Relaxed structures from a DFT study of these cases:
- N on Si's site with added H near the interface of HfO2/SiO2 on Si0.75Ge0.25(001) strained to Si
- N on Si's site near the interface of HfO2/SiO2 on Si0.75Ge0.25(001) strained to Si

They can include metastable forms and reference structures, such as a clean host or a free molecule. Learned potentials proposed many of the starting structures, and made any amorphous part.

A periodic cell (Ge22H5Hf33NO130Si99), relaxed in r2SCAN:
290
Lattice="10.8885 0 0 0 10.8885 0 1.0626 -0.3853 38.1647" pbc="T T T"
O 2.844 2.761 0.07
O 8.312 8.131 0.122
Si 4.048 3.861 0.214
Si 9.474 9.27 0.195
Si 1.594 1.747 0.322
Si 1.998 7.058 0.287
Si 4.07 9.389 0.271
Si 7.205 6.978 0.398
Si 7.501 1.804 0.477
Si 9.143 3.572 0.477
Ge 2.829 0.055 1.536
Si 0.243 8.137 1.489
Si 8.511 0.052 1.622
Si 5.676 2.775 1.597
Si 3.072 5.504 1.625
Ge 5.587 8.18 1.621
Ge 8.302 5.387 1.73
Ge 0.067 2.754 1.756
Si 4.299 1.377 2.929
Ge 1.562 4.21 2.983
Si 9.81 6.79 2.951
Si 1.518 9.518 2.958
Ge 7.019 9.616 2.955
Si 6.912 4.086 3.127
Si 4.335 6.8 3.096
Si 9.761 1.291 3.16
Ge 2.933 2.736 4.346
Ge 8.404 8.165 4.331
Si 5.618 0.042 4.364
Si 8.343 2.708 4.417
Si 0.209 5.507 4.419
Si 2.908 8.189 4.351
Si 5.648 5.47 4.504
Si 0.249 10.838 4.452
Si 4.282 9.539 5.738
Si 1.577 1.364 5.776
Si 6.987 1.356 5.753
Si 4.255 4.105 5.779
Si 9.739 4.096 5.752
Si 7.043 6.837 5.798
Si 1.566 6.851 5.75
Si 9.744 9.513 5.768
Si 2.938 0.014 7.119
Ge 8.372 -0.008 7.148
Si 0.202 2.728 7.136
Ge 5.615 2.712 7.128
Si 8.432 5.494 7.132
Si 5.656 8.197 7.14
Ge 2.901 5.481 7.162
Ge 11.069 8.143 7.171
Si 4.262 1.335 8.514
Si 9.765 1.362 8.534
Si 1.515 4.103 8.533
Ge 7.032 4.138 8.475
Si 4.313 6.841 8.529
Ge 1.562 9.562 8.549
Si 9.726 6.8 8.607
Si 7.015 9.509 8.555
Si 2.919 2.749 9.826
Si 5.653 0.004 9.868
Ge 8.367 2.716 9.902
Si 5.662 5.482 9.872
Si 11.061 0.002 9.954
Si 11.082 5.436 9.967
Ge 2.961 8.179 9.969
Si 8.355 8.167 9.971
Si 1.617 1.38 11.184
Si 6.788 1.529 11.24
Si 4.461 3.937 11.16
Si 9.677 4.094 11.305
Si 1.604 6.755 11.334
Si 6.992 6.769 11.311
Si 4.384 9.569 11.299
Si 9.633 9.596 11.374
N 5.59 2.721 11.816
Ge 11.064 2.643 12.548
Ge 3.11 0.188 12.617
Si 3.112 5.395 12.642
Ge 5.69 8.167 12.741
Si 11.085 8.17 12.686
Si 8.179 0.131 12.772
H 5.74 2.883 12.821
Ge 8.233 5.339 12.782
Ge 1.597 4.06 13.856
Si 1.682 9.604 13.856
Si 9.74 1.332 14.062
Si 9.719 6.791 14.077
Si 4.253 6.859 14.159
Si 4.456 1.368 14.334
Ge 7.023 9.531 14.327
Si 6.906 3.97 14.409
Si 10.966 5.204 15.242
Si 0.553 0.169 15.274
Si 2.655 2.53 15.264
Si 8.767 2.956 15.419
Si 3.235 8.714 15.359
Si 5.83 5.77 15.514
Si 5.059 10.321 15.518
Si 8.26 7.84 15.622
O 1.583 1.373 15.702
O 9.916 4.068 15.856
O 7.031 6.808 15.907
H 0.858 5.836 16.328
O 3.004 3.36 16.61
O 11.201 10.248 16.689
O 8.29 2.146 16.762
O 2.442 8.599 16.825
O 5.079 5.482 16.936
H 5.377 10.596 16.95
O 8.902 8.093 17.12
Si 1.269 9.361 17.677
O 6.491 3.576 17.98
Si 7.867 2.738 18.207
Si 2.583 3.395 18.168
O 10.039 5.931 18.161
O 1.066 3.995 18.306
Si 5.32 4.655 18.295
Si 9.774 7.516 18.37
O 11.198 8.282 18.407
O 9.21 3.513 18.731
O 2.676 1.902 18.752
O 3.845 4.198 18.831
O 1.979 10.265 18.818
Si 10.497 4.527 18.851
O 7.396 1.567 19.192
O 5.974 5.548 19.475
Si 2.065 0.746 19.685
O 8.982 7.74 19.799
O 0.56 1.254 20.048
O 6.647 10.089 20.155
Si 7.514 0.561 20.437
O 10.72 4.804 20.417
O 9.113 0.268 20.587
O 2.921 0.56 21.039
Si 6.381 5.181 20.997
Si 10.38 1.03 21.214
O 7.821 4.524 21.285
Si 9.182 7.991 21.393
Hf 5.986 8.806 21.48
O 5.273 4.149 21.615
O 6.37 6.661 21.684
O 10.356 8.952 21.745
O 7.078 1.204 21.843
O 3.241 5.752 21.829
Hf 9.71 4.465 22.011
O 4.137 8.226 22.047
O 10.03 2.419 22.055
O 7.843 8.576 22.221
O 2.84 3.133 22.332
O 9.308 6.586 22.255
O 1.538 7.692 22.314
Si 3.874 4.359 22.361
O 11.024 0.275 22.499
Si 3.002 7.179 22.534
O 5.373 10.278 22.748
Hf 3.141 1.025 22.951
O 11.285 4.812 23.322
Hf 0.68 9.227 23.287
Hf 7.571 6.637 23.504
O 2.57 9.949 23.455
Hf 6.567 0.84 23.72
O 4.892 1.953 23.757
O 1.581 1.802 23.897
O 3.825 4.595 24.018
O 6.46 5.006 23.985
Hf 10.425 1.531 24.12
O 8.851 4.864 24.122
O 8.401 1.981 24.177
O 3.333 7.201 24.21
O 5.866 7.612 24.211
Hf 1.835 3.817 24.343
Hf 4.423 9.187 24.295
O 11.453 7.822 24.824
Hf 10.42 6.029 24.904
O 10.621 10.593 24.896
O 8.72 7.451 24.958
Hf 5.028 5.917 25.148
O 6.208 10.135 25.064
O 3.706 0.325 25.223
Hf 7.493 3.603 25.176
O 10.99 3.061 25.423
O 1.368 5.471 25.64
O 6.572 1.662 25.719
Hf 4.531 2.191 25.889
O 2.706 2.999 26.066
O 5.576 4.003 26.092
Hf 2.145 7.308 26.174
O 3.704 8.762 26.197
O 6.689 6.26 26.486
O 3.749 6.014 26.672
O 8.589 9.761 26.692
O 9.777 5.985 26.776
Hf 6.803 -0.258 26.93
O 1.442 0.764 27.009
Hf 8.284 7.578 26.952
O 1.267 9.108 27.032
Hf 10.509 10.41 26.951
O 7.985 3.747 27.069
Hf 3.007 10.463 27.068
O 9.912 1.442 27.196
Hf 0.925 2.703 27.321
O 4.681 0.874 27.517
O 6.483 8.798 27.72
Hf 6.497 4.903 28.053
O 1.934 6.894 28.235
O 9.959 7.934 28.187
O 7.257 1.119 28.359
O 10.378 3.902 28.364
Hf 8.865 2.484 28.539
O 2.228 3.778 28.481
O 4.892 3.651 28.609
Hf 3.365 5.459 28.653
O 8.008 6.16 28.712
Hf 9.94 5.841 28.915
O 5.211 6.371 29.01
O 2.756 9.709 29.029
O 10.607 10.322 29.035
Hf 0.82 8.499 29.139
Hf 5.586 1.868 29.364
O 0.912 1.853 29.505
O 7.285 3.457 29.563
Hf 5.753 8.309 29.55
O 5.399 10.466 29.817
O 3.718 1.492 30.055
O 11.057 6.922 30.275
O 9.267 1.87 30.434
Hf 2.345 2.953 30.359
O 2.895 5.096 30.54
O 7.37 8.185 30.526
Hf 10.887 0.476 30.744
Hf 3.597 10.347 30.679
O 9.522 4.655 30.892
O 4.388 8.452 31.046
O 0.903 9.347 31.047
O 5.837 2.491 31.394
Hf 7.915 3.229 31.553
O 1.934 0.841 31.757
O 1.039 3.673 31.806
Si 10.56 4.489 32.11
Si 7.696 8.387 32.095
O 3.484 3.362 32.23
O 7.058 4.916 32.224
Hf 11.149 7.852 32.298
O 9.865 0.078 32.433
O 2.376 7.196 32.416
O 9.156 7.826 32.364
O 7.445 9.936 32.462
Hf 2.496 5.168 32.614
Si 4.817 2.585 32.668
O 7.788 1.689 32.784
O 11.217 5.796 32.781
O 6.482 7.576 32.911
O 3.198 9.821 32.856
O 4.249 1.099 33.038
Si 8.391 0.229 33.074
Si 2.735 0.459 33.145
O 4.707 5.926 33.094
Hf 4.038 7.934 33.116
O 9.736 3.568 33.205
Si 6.357 5.922 33.241
O 5.428 3.306 33.998
O 11.185 8.707 34.087
O 1.909 0.764 34.461
O 2.421 5.171 34.576
O 8.245 0.044 34.697
O 7.169 5.821 34.654
Si 9.96 3.416 34.867
O 3.398 7.586 34.972
O 11.489 2.868 35.202
O 8.768 2.489 35.406
O 9.622 4.897 35.407
O 9.244 7.453 35.39
O 3.471 2.53 35.473
Si 5.098 2.783 35.523
Si 10.743 8.121 35.516
Si 1.939 1.949 35.578
Si 8.474 6.043 35.607
Si 2.421 6.424 35.596
Si 7.786 1.22 35.704
O 6.173 1.546 35.657
O 11.803 6.955 35.878
O 5.437 3.78 36.771
O 10.804 9.198 36.762
O 1.847 1.259 37.041
O 2.834 5.85 37.063
O 7.864 5.965 37.11
O 8.109 0.756 37.207
H 5.785 9.576 37.229
H 10.705 3.63 37.327
O 4.017 7.906 37.96

A periodic cell (Ge22H5Hf33NO130Si99, charge -1, net moment 1 μB), relaxed in r2SCAN:
290
Lattice="10.8885 0 0 0 10.8885 0 1.0626 -0.3853 38.1647" pbc="T T T"
O 2.841 2.762 0.053
O 8.309 8.132 0.104
Si 4.044 3.862 0.217
Si 9.47 9.271 0.197
Si 1.593 1.748 0.326
Si 1.995 7.061 0.294
Si 4.065 9.389 0.275
Si 7.201 6.981 0.402
Si 7.497 1.805 0.484
Si 9.138 3.574 0.481
Ge 2.826 0.057 1.54
Si 0.239 8.141 1.493
Si 8.506 0.053 1.625
Si 5.671 2.777 1.6
Si 3.068 5.505 1.629
Ge 5.585 8.183 1.625
Ge 8.3 5.391 1.732
Ge 0.066 2.757 1.758
Si 4.294 1.381 2.935
Ge 1.559 4.212 2.99
Si 9.806 6.794 2.958
Si 1.514 9.521 2.964
Ge 7.016 9.618 2.963
Si 6.908 4.09 3.13
Si 4.332 6.801 3.1
Si 9.758 1.293 3.163
Ge 8.401 8.168 4.341
Si 5.614 0.047 4.369
Ge 2.931 2.739 4.355
Si 8.339 2.712 4.42
Si 0.206 5.511 4.425
Si 2.905 8.19 4.356
Si 5.645 5.472 4.51
Si 0.244 10.842 4.457
Si 4.276 9.542 5.742
Si 1.572 1.366 5.783
Si 6.981 1.363 5.759
Si 4.253 4.109 5.788
Si 9.734 4.1 5.758
Si 7.039 6.839 5.808
Si 1.563 6.855 5.758
Si 9.74 9.519 5.779
Si 2.932 0.014 7.126
Si 0.199 2.734 7.142
Ge 5.613 2.718 7.139
Si 8.429 5.497 7.142
Si 5.652 8.204 7.145
Ge 8.365 0.001 7.154
Ge 2.899 5.486 7.172
Ge 11.066 8.148 7.181
Si 4.255 1.335 8.518
Si 9.759 1.372 8.54
Si 1.511 4.108 8.542
Ge 7.03 4.145 8.49
Si 4.311 6.85 8.538
Si 9.723 6.805 8.619
Si 7.008 9.517 8.561
Ge 1.558 9.564 8.564
Si 2.911 2.745 9.831
Si 5.643 0.006 9.875
Ge 8.366 2.722 9.917
Si 5.659 5.495 9.88
Si 11.047 0.007 9.957
Si 11.082 5.443 9.98
Ge 2.959 8.181 9.985
Si 8.349 8.177 9.978
Si 1.601 1.377 11.188
Si 6.769 1.538 11.242
Si 4.459 3.936 11.154
Si 9.674 4.11 11.321
Si 6.992 6.783 11.323
Si 4.374 9.579 11.316
Si 1.603 6.757 11.357
Si 9.621 9.608 11.388
N 5.595 2.74 11.783
Ge 3.079 0.182 12.623
Ge 11.06 2.652 12.552
Si 3.119 5.382 12.648
Si 11.081 8.186 12.704
Si 8.16 0.153 12.782
H 5.845 3 12.762
Ge 8.255 5.378 12.799
Ge 5.684 8.175 12.75
Ge 1.622 4.037 13.869
Si 1.673 9.608 13.868
Si 9.727 1.348 14.07
Si 9.733 6.809 14.091
Si 4.266 6.831 14.167
Si 4.439 1.339 14.297
Ge 7.014 9.551 14.342
Si 6.933 4.007 14.367
Si 10.997 5.212 15.236
Si 0.531 0.174 15.284
Si 2.658 2.467 15.264
Si 3.231 8.677 15.344
Si 8.774 3.021 15.399
Si 5.897 5.775 15.503
Si 5.019 10.304 15.503
Si 8.265 7.87 15.625
O 1.506 1.403 15.763
O 9.968 4.075 15.886
O 7.005 6.895 15.963
H 0.891 5.857 16.318
O 3.027 3.328 16.602
O 8.293 2.189 16.742
O 11.185 10.228 16.695
O 2.431 8.57 16.821
O 5.115 5.463 16.918
H 5.316 10.57 16.944
O 8.923 8.117 17.13
Si 1.271 9.348 17.663
O 6.493 3.562 18.047
Si 2.596 3.393 18.147
Si 7.883 2.739 18.194
O 10.046 5.936 18.167
O 1.079 3.993 18.305
Si 5.324 4.658 18.282
Si 9.787 7.524 18.365
O 11.21 8.285 18.44
O 9.22 3.512 18.749
O 2.691 1.914 18.773
O 3.845 4.212 18.822
Si 10.51 4.525 18.83
O 1.992 10.263 18.802
O 7.449 1.536 19.168
O 5.96 5.565 19.475
Si 2.069 0.74 19.663
O 8.99 7.734 19.806
O 0.56 1.241 20.037
O 6.659 10.08 20.153
Si 7.527 0.554 20.425
O 10.731 4.801 20.408
O 9.117 0.244 20.625
O 2.914 0.55 21.033
Si 6.376 5.175 20.984
Si 10.394 1.019 21.209
O 7.818 4.528 21.29
Si 9.184 7.981 21.395
Hf 5.991 8.79 21.459
O 5.274 4.139 21.612
O 6.361 6.649 21.693
O 7.068 1.21 21.823
O 3.241 5.746 21.831
O 10.345 8.95 21.775
Hf 9.716 4.459 21.985
O 10.04 2.409 22.055
O 4.143 8.221 22.067
O 7.837 8.558 22.221
O 2.834 3.13 22.328
O 9.316 6.577 22.263
O 1.541 7.689 22.316
Si 3.874 4.35 22.353
O 11.056 0.275 22.495
Si 3.003 7.172 22.537
O 5.391 10.259 22.738
Hf 3.132 1.018 22.933
O 11.282 4.804 23.319
Hf 0.686 9.226 23.29
Hf 7.568 6.617 23.495
O 2.58 9.944 23.457
Hf 6.568 0.834 23.696
O 4.887 1.937 23.742
O 1.587 1.801 23.904
O 3.827 4.581 24.014
O 6.458 4.988 23.99
Hf 10.429 1.53 24.108
O 8.849 4.854 24.127
O 8.403 1.97 24.171
O 3.331 7.188 24.214
O 5.868 7.594 24.222
Hf 1.835 3.814 24.338
Hf 4.433 9.174 24.283
O 11.452 7.819 24.826
Hf 10.417 6.025 24.893
O 10.621 10.593 24.892
O 8.714 7.442 24.954
Hf 5.027 5.904 25.149
O 6.211 10.129 25.055
O 3.709 0.319 25.229
Hf 7.497 3.592 25.174
O 10.988 3.054 25.421
O 1.365 5.467 25.635
O 6.57 1.656 25.706
Hf 4.529 2.181 25.874
O 2.706 2.997 26.066
O 5.577 3.993 26.1
Hf 2.145 7.303 26.171
O 3.704 8.756 26.192
O 6.687 6.256 26.491
O 3.746 6.006 26.672
O 8.592 9.756 26.686
O 9.776 5.982 26.77
Hf 6.808 -0.258 26.915
Hf 8.284 7.571 26.943
Hf 10.512 10.406 26.945
O 1.445 0.759 27.009
O 1.269 9.105 27.03
O 7.986 3.742 27.069
Hf 3.011 10.458 27.062
O 9.914 1.437 27.197
Hf 0.928 2.698 27.315
O 4.681 0.879 27.515
O 6.479 8.804 27.716
Hf 6.497 4.898 28.053
O 1.934 6.891 28.233
O 9.96 7.93 28.182
O 7.255 1.118 28.352
O 10.379 3.898 28.36
Hf 8.866 2.481 28.537
O 2.226 3.777 28.479
O 4.889 3.659 28.624
Hf 3.367 5.456 28.654
O 8.011 6.154 28.711
Hf 9.943 5.839 28.908
O 5.211 6.375 29.009
O 2.759 9.705 29.028
O 10.607 10.319 29.032
Hf 0.821 8.496 29.136
Hf 5.585 1.865 29.36
O 0.912 1.851 29.504
Hf 5.75 8.313 29.545
O 7.286 3.452 29.562
O 5.399 10.471 29.82
O 3.715 1.491 30.052
O 11.057 6.919 30.271
O 9.267 1.866 30.431
Hf 2.344 2.953 30.357
O 2.89 5.097 30.54
O 7.368 8.188 30.52
Hf 10.886 0.473 30.741
Hf 3.595 10.348 30.679
O 9.523 4.651 30.889
O 4.388 8.454 31.044
O 0.902 9.344 31.045
O 5.835 2.489 31.392
Hf 7.914 3.227 31.552
O 1.932 0.838 31.755
O 1.038 3.669 31.807
Si 10.559 4.485 32.108
Si 7.695 8.385 32.09
O 3.484 3.361 32.226
O 7.056 4.914 32.219
Hf 11.149 7.85 32.299
O 9.865 0.076 32.43
O 2.375 7.194 32.413
O 9.155 7.822 32.353
O 7.447 9.933 32.461
Hf 2.495 5.165 32.616
Si 4.816 2.583 32.667
O 7.787 1.684 32.777
O 11.217 5.794 32.777
O 6.482 7.573 32.905
O 3.195 9.819 32.854
O 4.247 1.096 33.031
Si 8.391 0.227 33.074
Si 2.732 0.457 33.144
O 4.707 5.925 33.09
Hf 4.036 7.932 33.116
O 9.733 3.568 33.202
Si 6.357 5.919 33.239
O 5.427 3.304 33.995
O 11.178 8.71 34.082
O 1.905 0.764 34.458
O 2.424 5.173 34.575
O 7.168 5.82 34.649
O 8.242 0.045 34.696
Si 9.957 3.416 34.868
O 3.396 7.586 34.967
O 11.487 2.867 35.193
O 8.762 2.489 35.397
O 9.62 4.898 35.401
O 9.24 7.453 35.379
O 3.468 2.529 35.46
Si 5.095 2.783 35.525
Si 10.738 8.124 35.516
O 6.17 1.544 35.65
Si 1.937 1.947 35.58
Si 8.471 6.044 35.61
Si 2.419 6.425 35.599
Si 7.783 1.22 35.707
O 11.798 6.954 35.862
O 5.435 3.781 36.767
O 10.803 9.199 36.758
O 1.845 1.259 37.038
O 2.828 5.854 37.063
O 7.86 5.968 37.108
O 8.109 0.76 37.206
H 5.777 9.575 37.229
H 10.691 3.622 37.322
O 4.014 7.905 37.955

A periodic cell (Ge22H5Hf33NO130Si99), relaxed in r2SCAN:
290
Lattice="10.8885 0 0 0 10.8885 0 1.0626 -0.3853 38.1647" pbc="T T T"
O 2.867 2.73 0.091
O 8.338 8.097 0.141
Si 4.071 3.83 0.238
Si 9.498 9.238 0.216
Si 1.613 1.719 0.335
Si 2.02 7.026 0.299
Si 4.096 9.355 0.289
Si 7.224 6.949 0.414
Si 7.526 1.766 0.49
Si 9.164 3.536 0.492
Ge 2.849 0.022 1.546
Si 0.268 8.102 1.511
Si 8.535 0.017 1.647
Si 5.704 2.729 1.618
Si 3.087 5.474 1.649
Ge 5.61 8.147 1.645
Ge 8.321 5.35 1.741
Ge 0.087 2.72 1.775
Si 4.323 1.328 2.948
Ge 1.579 4.174 3.009
Si 9.833 6.745 2.968
Si 1.551 9.483 2.979
Ge 7.045 9.575 2.983
Si 6.947 4.042 3.146
Si 4.358 6.769 3.122
Si 9.792 1.254 3.185
Si 5.637 -0.009 4.394
Ge 2.967 2.7 4.358
Si 8.382 2.672 4.45
Ge 8.426 8.111 4.353
Si 2.938 8.163 4.388
Si 5.67 5.418 4.513
Si 0.222 5.467 4.452
Si 0.292 10.806 4.474
Si 1.638 1.327 5.801
Si 6.992 1.334 5.763
Si 9.777 4.049 5.817
Si 4.273 4.072 5.803
Si 1.589 6.814 5.769
Si 7.068 6.76 5.818
Si 4.319 9.489 5.804
Si 9.77 9.476 5.764
Ge 8.382 -0.043 7.115
Si 3.007 0.017 7.185
Si 0.302 2.698 7.18
Ge 5.627 2.686 7.16
Ge 2.92 5.447 7.192
Si 8.42 5.416 7.194
Ge 0.201 8.111 7.174
Si 5.676 8.077 7.181
Si 9.801 1.32 8.47
Si 7.048 9.437 8.501
Ge 1.608 9.525 8.532
Si 4.325 1.352 8.626
Si 1.624 4.067 8.635
Ge 6.996 4.075 8.583
Si 4.333 6.72 8.627
Si 9.753 6.745 8.595
Si 5.733 -0.084 9.841
Si 11.071 -0.034 9.881
Ge 8.434 2.637 9.875
Si 8.389 8.129 9.926
Si 11.1 5.406 9.978
Ge 2.984 8.152 9.975
Si 3.06 2.789 10.053
Si 5.616 5.34 10.091
Si 1.537 1.397 11.11
Si 7.167 1.132 11.209
Si 9.653 4.083 11.284
Si 1.567 6.79 11.329
Si 6.965 6.826 11.269
Si 9.751 9.485 11.306
Si 4.387 9.582 11.28
Si 4.364 4.054 11.762
H 6.283 2.008 12
Ge 3.04 0.237 12.476
Ge 11.031 2.653 12.534
Ge 8.171 5.379 12.679
Ge 5.674 8.203 12.737
Si 11.122 8.171 12.674
Si 8.41 -0.12 12.752
Si 2.914 5.596 12.821
N 5.149 3.215 13.197
Si 1.646 9.712 13.827
Si 4.314 1.749 13.938
Ge 1.418 4.13 13.924
Si 9.702 1.331 14.037
Si 9.618 6.867 13.998
Si 6.541 4.027 14.064
Si 4.188 7.055 14.234
Ge 7.01 9.564 14.318
Si 2.58 2.607 15.23
Si 8.399 2.897 15.189
Si 10.642 5.182 15.172
Si 5.104 10.731 15.245
Si 0.513 0.247 15.276
Si 3.279 9.005 15.328
Si 5.729 5.804 15.463
O 9.41 4.145 15.593
Si 8.183 7.839 15.602
O 1.601 1.391 15.717
O 7.049 6.692 15.844
H 0.464 5.698 16.354
O 7.992 2.17 16.599
O 3.033 3.363 16.593
H 5.386 0.249 16.654
O 11.148 10.304 16.674
O 2.512 8.834 16.804
O 5.04 5.492 16.911
O 8.853 8.071 17.091
Si 1.244 9.433 17.651
O 6.393 3.577 18.034
Si 7.774 2.729 18.106
Si 2.543 3.418 18.132
O 1.008 3.991 18.211
O 9.975 5.928 18.197
Si 5.25 4.694 18.291
Si 9.761 7.526 18.332
O 11.207 8.258 18.282
O 9.168 3.474 18.538
O 2.637 1.934 18.744
O 3.765 4.261 18.82
Si 10.437 4.485 18.789
O 1.862 10.31 18.861
O 7.408 1.533 19.111
O 5.912 5.598 19.461
Si 2.012 0.802 19.695
O 9.001 7.808 19.769
O 11.412 1.345 20.074
O 6.632 10.103 20.137
Si 7.493 0.583 20.403
O 10.661 4.671 20.366
O 9.09 0.293 20.597
O 2.887 0.599 21.035
Si 6.359 5.203 20.97
Si 10.348 1.062 21.231
O 7.801 4.538 21.234
Si 9.175 8.018 21.372
Hf 5.975 8.821 21.464
O 5.257 4.168 21.598
O 6.361 6.677 21.672
O 7.036 1.245 21.798
O 3.228 5.773 21.821
O 10.346 8.971 21.752
Hf 9.681 4.476 22
O 4.128 8.246 22.044
O 9.987 2.432 22.094
O 9.29 6.596 22.21
O 7.833 8.594 22.202
O 2.824 3.158 22.33
O 1.528 7.711 22.311
Si 3.863 4.38 22.352
O 11.007 0.295 22.501
Si 2.992 7.199 22.53
O 5.37 10.293 22.732
Hf 3.121 1.047 22.946
O 11.271 4.833 23.302
Hf 0.671 9.248 23.288
O 2.563 9.97 23.447
Hf 7.561 6.655 23.488
Hf 6.553 0.867 23.689
O 4.875 1.97 23.745
O 1.565 1.822 23.894
O 3.816 4.616 24.009
O 6.451 5.023 23.974
Hf 10.409 1.548 24.131
O 8.838 4.88 24.107
O 8.382 1.988 24.174
O 3.327 7.22 24.205
O 5.862 7.628 24.203
Hf 1.823 3.838 24.33
Hf 4.419 9.206 24.284
O 11.444 7.836 24.821
Hf 10.412 6.041 24.895
O 8.715 7.462 24.944
O 10.62 10.604 24.897
O 6.205 10.157 25.044
Hf 5.022 5.933 25.141
O 3.699 0.341 25.22
Hf 7.479 3.617 25.172
O 10.978 3.087 25.419
O 1.362 5.488 25.626
O 6.555 1.68 25.705
Hf 4.521 2.202 25.884
O 2.696 3.018 26.055
O 5.567 4.019 26.084
Hf 2.14 7.323 26.168
O 3.701 8.778 26.188
O 6.687 6.271 26.481
O 3.743 6.029 26.666
O 8.588 9.77 26.682
O 9.771 5.996 26.768
Hf 6.801 -0.246 26.911
Hf 8.283 7.587 26.942
Hf 10.507 10.419 26.95
O 1.441 0.777 27.008
O 1.266 9.12 27.03
O 7.979 3.756 27.063
Hf 3.005 10.474 27.067
O 9.91 1.453 27.185
Hf 0.924 2.717 27.314
O 4.676 0.887 27.513
O 6.48 8.814 27.712
Hf 6.494 4.913 28.05
O 1.929 6.902 28.23
O 9.956 7.943 28.183
O 7.254 1.129 28.344
O 10.374 3.912 28.359
Hf 8.862 2.492 28.534
O 2.228 3.789 28.476
O 4.893 3.659 28.607
Hf 3.361 5.472 28.648
O 8.006 6.169 28.709
Hf 9.938 5.852 28.911
O 5.209 6.383 29.003
O 2.757 9.717 29.028
O 10.607 10.332 29.033
Hf 0.818 8.507 29.138
Hf 5.588 1.875 29.361
O 0.915 1.865 29.506
Hf 5.757 8.321 29.546
O 7.287 3.465 29.561
O 5.401 10.475 29.816
O 3.72 1.499 30.054
O 11.054 6.93 30.273
O 9.265 1.872 30.427
Hf 2.351 2.963 30.355
O 2.899 5.104 30.537
O 7.372 8.189 30.526
Hf 10.891 0.484 30.742
Hf 3.6 10.353 30.679
O 9.528 4.655 30.898
O 4.396 8.46 31.047
O 0.905 9.352 31.047
O 5.844 2.494 31.396
Hf 7.92 3.232 31.552
O 1.939 0.844 31.76
O 1.049 3.678 31.808
Si 10.568 4.49 32.115
Si 7.701 8.394 32.095
O 3.497 3.37 32.229
O 7.067 4.918 32.232
Hf 11.154 7.858 32.303
O 9.873 0.083 32.431
O 2.384 7.2 32.418
O 9.162 7.836 32.364
O 7.451 9.944 32.458
Hf 2.505 5.172 32.614
Si 4.825 2.588 32.673
O 7.798 1.695 32.787
O 11.225 5.801 32.781
O 6.493 7.58 32.916
O 3.203 9.823 32.857
O 4.254 1.103 33.038
Si 8.399 0.233 33.074
Si 2.741 0.462 33.147
O 4.718 5.931 33.096
Hf 4.045 7.937 33.12
O 9.754 3.567 33.215
Si 6.368 5.926 33.247
O 5.436 3.3 34.009
O 11.192 8.7 34.099
O 1.921 0.763 34.468
O 2.435 5.166 34.575
O 8.258 0.039 34.696
O 7.179 5.823 34.661
Si 9.976 3.41 34.877
O 3.409 7.581 34.976
O 11.506 2.864 35.216
O 8.789 2.477 35.417
O 9.632 4.888 35.419
O 9.256 7.444 35.404
O 3.487 2.521 35.489
Si 5.115 2.772 35.537
Si 10.756 8.109 35.529
Si 1.955 1.941 35.592
Si 8.484 6.035 35.619
Si 2.437 6.414 35.601
Si 7.806 1.209 35.713
O 6.194 1.538 35.666
O 11.817 6.941 35.883
O 5.455 3.758 36.795
O 10.823 9.176 36.784
O 1.865 1.246 37.052
O 2.85 5.832 37.066
O 7.874 5.951 37.122
O 8.134 0.733 37.212
H 5.817 9.54 37.249
H 10.727 3.592 37.342
O 4.046 7.871 37.976
